Relaxed structures from a DFT study of a recoiling O atom in MgO (Fm-3m); bonded to 6 Mg, 184-atom cell at 0 K, 53° from pointing at a bonded neighbour, on a line that passes 0.2 Å from the Mg atom 3.6 Å ahead

They can include metastable forms, forms that only their symmetry keeps from distorting, and reference structures, such as a clean host or a free molecule. Many lattices were held, and may come from another functional. Learned potentials proposed many of the starting structures, and made any amorphous part.

A supercell after a recoil (92 Mg and 92 O atoms), relaxed in r2SCAN:
184
Lattice="-10.4877 4.1951 6.2926 2.0975 2.0975 12.5853 0 12.5853 4.1951" pbc="T T T"
O -1.998 2.197 2.188
Mg 0.089 2.207 2.192
O 0.066 4.303 2.178
O -4.108 2.189 4.253
Mg -1.982 2.183 4.256
O 0.08 2.188 4.284
Mg -4.113 4.291 4.258
O -2.032 4.278 4.285
Mg 0.057 4.284 4.282
O -4.122 6.374 4.288
Mg -2.041 6.374 4.287
O 0.02 6.385 4.284
O -2.05 8.48 4.283
Mg -0.024 8.466 4.29
O 0.037 10.587 4.282
O -8.32 4.239 6.345
O -4.138 4.24 6.346
O -1.974 2.204 6.381
Mg 0.113 2.212 6.37
Mg -10.419 4.297 6.377
Mg -6.253 4.316 6.357
Mg -1.993 4.295 6.375
O 0.064 4.291 6.397
Mg -8.31 6.394 6.383
O -6.209 6.365 6.361
Mg -4.128 6.418 6.374
O -2.049 6.368 6.392
Mg 0.051 6.37 6.389
Mg -6.218 8.468 6.371
O -4.111 8.483 6.368
Mg -2.044 8.476 6.406
O 0.03 8.471 6.396
Mg -4.109 10.572 6.376
O -2.023 10.581 6.379
Mg 0.048 10.57 6.392
O -4.099 12.683 6.35
Mg -2.003 12.682 6.365
O 0.077 12.671 6.357
O -6.219 12.689 8.24
Mg -4.16 4.356 8.324
Mg -8.538 12.675 8.253
O -6.287 4.215 8.358
O -6.211 8.509 8.352
Mg -6.183 10.515 8.448
Mg -4.077 12.663 8.408
O -1.969 12.681 8.428
Mg -6.198 14.781 8.387
O 0.093 2.197 8.484
Mg -8.34 4.281 8.463
O -2.07 4.26 8.481
Mg 0.099 4.29 8.463
O -4.136 6.389 8.476
Mg -2.038 6.396 8.515
O 0.062 6.367 8.481
Mg -6.222 6.456 8.538
Mg -8.248 8.514 8.548
Mg -4.166 8.503 8.522
O -2.022 8.486 8.471
Mg 0.046 8.463 8.493
Mg -10.442 10.56 8.488
O -8.294 10.646 8.501
O -4.114 10.587 8.45
Mg -2.012 10.577 8.475
O 0.064 10.573 8.475
Mg 0.099 12.69 8.454
Mg -6.854 12.668 9.944
O -4.511 3.795 10.113
O -3.859 12.664 10.413
Mg -4.097 10.557 10.534
Mg -1.913 12.669 10.54
Mg -3.99 14.783 10.473
Mg -6.352 4.26 10.581
Mg -1.892 4.321 10.586
O 0.106 4.28 10.576
O -6.212 6.23 10.567
O -1.931 6.442 10.584
Mg 0.098 6.403 10.586
Mg -8.25 6.474 10.588
Mg -4.216 6.604 10.592
O -8.442 8.517 10.581
Mg -1.984 8.496 10.58
O 0.092 8.494 10.594
O -3.98 8.562 10.581
Mg -8.365 10.516 10.61
O -1.964 10.594 10.577
Mg 0.086 10.578 10.564
O -6.147 11.048 10.632
O -8.56 12.679 10.571
O 0.113 12.69 10.575
O -6.224 14.46 10.556
Mg -8.416 14.773 10.597
O -3.755 4.717 10.894
Mg -5.328 12.893 11.458
O -4.221 14.414 12.536
Mg -6.205 6.473 12.609
Mg -8.251 8.493 12.622
Mg -4.175 8.527 12.633
O -1.958 4.299 12.72
Mg 0.099 4.302 12.691
O -8.298 6.397 12.673
Mg -2.024 6.413 12.66
O 0.092 6.391 12.684
O -4.118 6.473 12.723
O -2.005 8.504 12.699
Mg 0.081 8.47 12.682
Mg -6.259 10.541 12.683
Mg -1.954 10.535 12.657
O -8.345 10.577 12.674
O 0.087 10.577 12.671
O -4.11 10.663 12.682
Mg -8.392 12.65 12.709
O -1.879 12.667 12.723
Mg 0.128 12.685 12.675
O -8.361 14.754 12.67
Mg -1.983 14.776 12.669
Mg -4.117 4.346 12.767
O -6.21 8.525 12.813
Mg -6.318 14.789 12.797
O -6.382 12.653 12.916
Mg -3.731 12.549 13.03
O -4.118 4.312 14.755
Mg -1.989 4.301 14.758
Mg -8.296 6.407 14.759
O -6.215 6.375 14.794
Mg -4.125 6.428 14.76
O -2.02 6.392 14.777
Mg 0.075 6.389 14.765
O -8.321 8.482 14.791
Mg -6.224 8.482 14.798
O -4.105 8.497 14.811
Mg -2.027 8.48 14.766
O 0.062 8.481 14.777
Mg -4.135 10.528 14.839
Mg -8.331 10.559 14.782
O -6.221 10.573 14.829
O -2.02 10.591 14.777
Mg 0.063 10.566 14.764
O -8.386 12.645 14.818
O 0.104 12.682 14.792
Mg -4.139 14.595 14.834
Mg -8.372 14.734 14.793
O -6.311 14.691 14.819
O -2.038 14.765 14.762
Mg 0.103 14.78 14.77
O -8.35 16.838 14.764
Mg -6.296 12.629 14.862
O -4.068 12.615 14.898
Mg -1.901 12.666 14.876
O -4.117 14.79 16.849
O -4.122 6.348 16.883
O -8.306 6.376 16.868
Mg -6.227 6.373 16.859
Mg -8.307 8.482 16.872
O -6.213 8.466 16.888
Mg -4.119 8.473 16.88
O -8.316 10.572 16.886
Mg -6.229 10.563 16.893
O -4.114 10.561 16.893
Mg -2.019 10.568 16.884
Mg -4.111 12.644 16.917
Mg -8.333 12.664 16.888
O -6.222 12.665 16.892
O -2.001 12.684 16.891
Mg 0.084 12.685 16.896
O -8.335 14.775 16.868
Mg -6.245 14.777 16.856
Mg -2.005 14.806 16.87
O 0.082 14.782 16.856
Mg -8.307 16.892 16.857
O -6.208 16.867 16.862
O -4.119 12.681 18.934
Mg -8.364 14.769 18.911
O -6.259 14.776 18.893
Mg -4.116 14.767 18.88
Mg -6.229 16.899 18.926
O -8.309 8.477 18.962
Mg -8.302 10.576 18.985
O -6.226 10.587 18.963
O -8.309 12.68 18.979
Mg -6.215 12.656 18.952
O -8.306 16.877 18.966
O -8.387 14.773 21.022
O -6.216 16.811 21.066
Mg -8.337 16.882 21.065

A supercell after a recoil (92 Mg and 92 O atoms), relaxed in r2SCAN:
184
Lattice="-10.4877 4.1951 6.2926 2.0975 2.0975 12.5853 0 12.5853 4.1951" pbc="T T T"
O -1.999 2.182 2.204
Mg 0.07 2.186 2.185
O 0.067 4.292 2.179
O -4.114 2.178 4.283
Mg -2.019 2.183 4.287
O 0.065 2.188 4.294
Mg -4.12 4.282 4.271
O -2.022 4.284 4.279
Mg 0.069 4.29 4.278
O -4.118 6.381 4.268
Mg -2.021 6.379 4.276
O 0.07 6.383 4.279
O -2.016 8.469 4.277
Mg 0.075 8.472 4.278
O 0.079 10.565 4.279
O -8.336 4.271 6.344
Mg -6.247 4.286 6.349
O -4.123 4.282 6.34
O -6.222 6.386 6.348
Mg -4.122 6.406 6.349
O -2.027 2.184 6.385
Mg 0.071 2.182 6.386
Mg -10.411 4.275 6.371
Mg -2.012 4.282 6.368
O 0.072 4.282 6.381
Mg -8.321 6.381 6.351
O -2.021 6.377 6.37
Mg 0.072 6.38 6.378
Mg -6.223 8.475 6.375
O -4.117 8.493 6.354
Mg -2.021 8.474 6.375
O 0.075 8.473 6.378
Mg -4.113 10.572 6.372
O -2.018 10.567 6.381
Mg 0.072 10.564 6.377
O -4.106 12.66 6.392
Mg -2.017 12.662 6.38
O 0.067 12.66 6.375
Mg -4.133 4.293 8.332
Mg -8.344 4.263 8.442
O -6.296 4.283 8.393
O -4.127 6.458 8.393
Mg -4.121 8.502 8.444
O 0.081 2.18 8.472
O -2.031 4.28 8.484
Mg 0.086 4.278 8.463
Mg -6.213 6.39 8.461
Mg -2.039 6.38 8.47
O 0.072 6.374 8.476
Mg -8.322 8.499 8.468
O -6.223 8.498 8.468
O -2.018 8.479 8.477
Mg 0.072 8.471 8.472
Mg -10.413 10.576 8.471
O -8.318 10.58 8.472
Mg -6.219 10.576 8.476
O -4.115 10.579 8.475
Mg -2.019 10.573 8.476
O 0.074 10.568 8.476
Mg -8.314 12.668 8.472
O -6.217 12.666 8.478
Mg -4.113 12.666 8.477
O -2.018 12.669 8.483
Mg 0.067 12.67 8.475
Mg -6.215 14.762 8.478
O -4.534 4.693 10.171
Mg -6.372 4.294 10.55
Mg -1.869 4.269 10.585
O 0.116 4.277 10.57
Mg -8.342 6.409 10.585
O -2.029 6.369 10.571
Mg 0.09 6.388 10.571
O -6.294 6.459 10.566
Mg -4.132 6.53 10.558
O -8.339 8.508 10.58
Mg -6.249 8.502 10.564
O -4.12 8.516 10.569
Mg -2.009 8.486 10.571
O 0.078 8.474 10.57
Mg -8.325 10.584 10.572
O -6.223 10.582 10.574
Mg -4.118 10.58 10.57
O -2.019 10.574 10.572
Mg 0.078 10.573 10.571
O -8.316 12.671 10.571
Mg -6.221 12.671 10.573
O -4.119 12.668 10.573
Mg -2.017 12.669 10.576
O 0.075 12.668 10.577
Mg -8.318 14.761 10.565
O -6.217 14.764 10.564
Mg -4.119 14.756 10.564
O -3.704 3.864 10.965
O -1.94 4.272 12.746
Mg 0.101 4.272 12.695
O -8.32 6.377 12.673
Mg -6.219 6.378 12.652
O -4.117 6.367 12.659
Mg -2.017 6.36 12.671
O 0.084 6.38 12.666
Mg -8.316 8.482 12.671
O -6.217 8.482 12.67
Mg -4.12 8.486 12.678
O -2.024 8.469 12.664
Mg 0.078 8.472 12.668
O -8.317 10.578 12.672
Mg -6.219 10.575 12.668
O -4.119 10.571 12.669
Mg -2.019 10.568 12.666
O 0.078 10.567 12.666
Mg -8.317 12.669 12.667
O -6.216 12.672 12.67
Mg -4.116 12.656 12.659
O -2.021 12.659 12.667
Mg 0.076 12.663 12.671
O -8.322 14.76 12.67
Mg -6.221 14.778 12.664
O -4.119 14.772 12.677
Mg -2.018 14.763 12.691
Mg -4.102 4.262 12.807
O -4.114 4.274 14.8
Mg -1.991 4.271 14.789
Mg -8.314 6.375 14.761
O -6.215 6.372 14.756
Mg -4.118 6.383 14.773
O -2.021 6.379 14.771
Mg 0.076 6.38 14.766
O -8.313 8.473 14.76
Mg -6.221 8.472 14.759
O -4.12 8.472 14.762
Mg -2.017 8.473 14.762
O 0.076 8.475 14.764
Mg -8.318 10.571 14.764
O -6.221 10.568 14.762
Mg -4.119 10.563 14.765
O -2.017 10.562 14.762
Mg 0.086 10.562 14.764
O -4.117 12.628 14.765
Mg -1.99 12.642 14.771
O 0.102 12.642 14.766
O -8.318 12.667 14.765
Mg -6.229 12.656 14.765
Mg -4.107 14.612 14.777
O -1.939 14.683 14.774
Mg 0.102 14.734 14.771
Mg -8.328 14.75 14.768
O -6.209 14.773 14.763
O -8.357 16.857 14.772
Mg -6.223 6.372 16.85
O -8.31 6.369 16.854
O -4.124 6.377 16.855
Mg -8.308 8.473 16.857
O -6.22 8.473 16.85
Mg -4.121 8.478 16.855
O -8.313 10.574 16.858
Mg -6.22 10.573 16.855
O -4.122 10.567 16.858
Mg -2.017 10.572 16.859
Mg -4.113 12.644 16.889
Mg -8.311 12.669 16.864
O -6.22 12.664 16.857
O -2.009 12.652 16.867
Mg 0.084 12.661 16.867
O -4.11 14.687 16.939
O -8.31 14.765 16.861
Mg -6.199 14.763 16.865
Mg -2.008 14.754 16.869
O 0.097 14.756 16.871
Mg -8.326 16.861 16.877
O -6.207 16.863 16.852
O -6.223 10.582 18.946
O -8.316 8.476 18.951
Mg -8.311 10.573 18.959
O -8.315 12.671 18.958
Mg -6.217 12.673 18.956
O -4.12 12.653 18.978
Mg -4.111 14.739 18.983
Mg -8.312 14.762 18.96
O -6.218 14.767 18.963
O -8.313 16.86 18.958
Mg -6.225 16.859 18.969
O -8.309 14.761 21.057
Mg -8.308 16.853 21.059
O -6.216 16.859 21.054
